Relaxed structures: P-3m1 CaI2(0001) on P-3m1 AgScSe2(0001)

3 cells of CaI2(0001) on 4 of AgScSe2(0001), with [01-10] along [11-20]; the film is strained by +0.3% and +0.3% in the plane and −0.7% along its normal. The learned potential PET-MAD placed the film on the substrate, for up to three pairs of terminations. DFT then relaxed up to 6 Å on each side of the interface, with the rest of the substrate held and the rest of the film rigid, and the same atoms of each slab alone.

The interface (16 Ag, 9 Ca, 18 I, 16 Sc and 32 Se atoms), relaxed in r2SCAN+rVV10:
91
Lattice="-7.7702 0 0 3.8851 -6.7291 0 0 0 60.48" pbc="T T F"
Ag 1.921 -3.366 7.492
Ag -0.022 -0.001 7.492
Se -3.848 -4.459 8.82
Se -0.033 -4.499 8.823
Se -5.79 -1.094 8.82
Se -1.976 -1.135 8.823
Sc 0.041 -6.698 10.324
Sc -1.901 -3.333 10.324
Sc 1.905 -3.381 10.416
Sc -0.037 -0.017 10.416
Se -1.936 -5.601 11.855
Se 1.942 -5.605 11.926
Se -3.878 -2.237 11.855
Se 0 -2.241 11.926
Ag -1.942 -3.365 13.654
Ag 1.942 -3.365 13.654
Ag -3.885 0 13.654
Ag 0 0 13.654
Se -3.885 -4.486 15.412
Se 0 -4.486 15.412
Se -5.828 -1.121 15.412
Se -1.942 -1.121 15.412
Sc -1.942 -3.365 16.95
Sc 1.942 -3.365 16.95
Sc -3.885 0 16.95
Sc 0 0 16.95
Se -1.942 -5.608 18.488
Se 1.942 -5.608 18.488
Se -3.885 -2.243 18.488
Se 0 -2.243 18.488
Ag -1.942 -3.365 20.246
Ag 1.942 -3.365 20.246
Ag -3.885 0 20.246
Ag 0 0 20.246
Se -3.885 -4.486 22.003
Se 0 -4.486 22.003
Se -5.828 -1.121 22.003
Se -1.942 -1.121 22.003
Sc -1.942 -3.365 23.541
Sc 1.942 -3.365 23.541
Sc -3.885 0 23.541
Sc 0 0 23.541
Se -1.942 -5.608 25.079
Se 1.942 -5.608 25.079
Se -3.885 -2.243 25.079
Se 0 -2.243 25.079
Ag -1.942 -3.365 26.837
Ag 1.942 -3.365 26.837
Ag -3.885 0 26.837
Ag 0 0 26.837
Se -3.89 -4.501 28.619
Se 0.009 -4.495 28.556
Se -5.825 -1.131 28.622
Se -1.935 -1.126 28.556
Sc 0.036 -6.721 30.077
Sc -1.908 -3.358 30.073
Sc 1.912 -3.39 30.165
Sc -0.026 -0.032 30.166
Se 0.031 -2.237 31.646
Se -1.967 -5.633 31.661
Se 1.969 -5.604 31.671
Se -3.904 -2.277 31.659
Ag 0.059 -6.71 33.06
Ag -1.937 -3.374 33.052
I -4.744 -5.2 35.554
I -4.777 -0.69 35.63
I -0.904 -2.961 35.65
Ca -6.029 -3.007 37.343
Ca -2.224 -5.192 37.398
Ca -2.166 -0.666 37.366
I 0.403 -5.188 39.136
I -3.478 -2.923 39.138
I 0.424 -0.754 39.116
I 2.998 -5.2 42.561
I -0.887 -2.957 42.561
I -4.772 -0.714 42.561
Ca -2.181 -5.199 44.331
Ca 1.704 -2.956 44.331
Ca -2.181 -0.713 44.331
I 0.408 -5.198 46.102
I -3.477 -2.955 46.102
I 0.408 -0.711 46.102
I 2.995 -5.199 49.549
I -0.89 -2.956 49.549
I -4.775 -0.713 49.549
Ca -2.185 -5.201 51.321
Ca 1.7 -2.958 51.321
Ca -2.185 -0.715 51.321
I 0.405 -5.199 53.086
I -3.48 -2.956 53.086
I 0.405 -0.713 53.086

The strained slab of P-3m1 CaI2(0001) alone (9 Ca and 18 I atoms), relaxed in r2SCAN+rVV10:
27
Lattice="-7.7702 0 0 3.8851 -6.7291 0 0 0 30.72" pbc="T T F"
I 3 -5.225 6.63
I -0.885 -2.982 6.63
I -4.77 -0.739 6.63
Ca -2.18 -5.224 8.399
Ca 1.705 -2.981 8.399
Ca -2.18 -0.738 8.399
I 0.409 -5.223 10.17
I -3.476 -2.98 10.17
I 0.409 -0.736 10.17
I 3 -5.225 13.566
I -0.885 -2.982 13.566
I -4.77 -0.739 13.566
Ca -2.18 -5.224 15.335
Ca 1.705 -2.981 15.335
Ca -2.18 -0.738 15.335
I 0.409 -5.223 17.106
I -3.476 -2.98 17.106
I 0.409 -0.736 17.106
I 2.997 -5.224 20.553
I -0.888 -2.981 20.553
I -4.773 -0.738 20.553
Ca -2.183 -5.226 22.326
Ca 1.702 -2.983 22.326
Ca -2.183 -0.74 22.326
I 0.406 -5.224 24.09
I -3.479 -2.981 24.09
I 0.406 -0.738 24.09
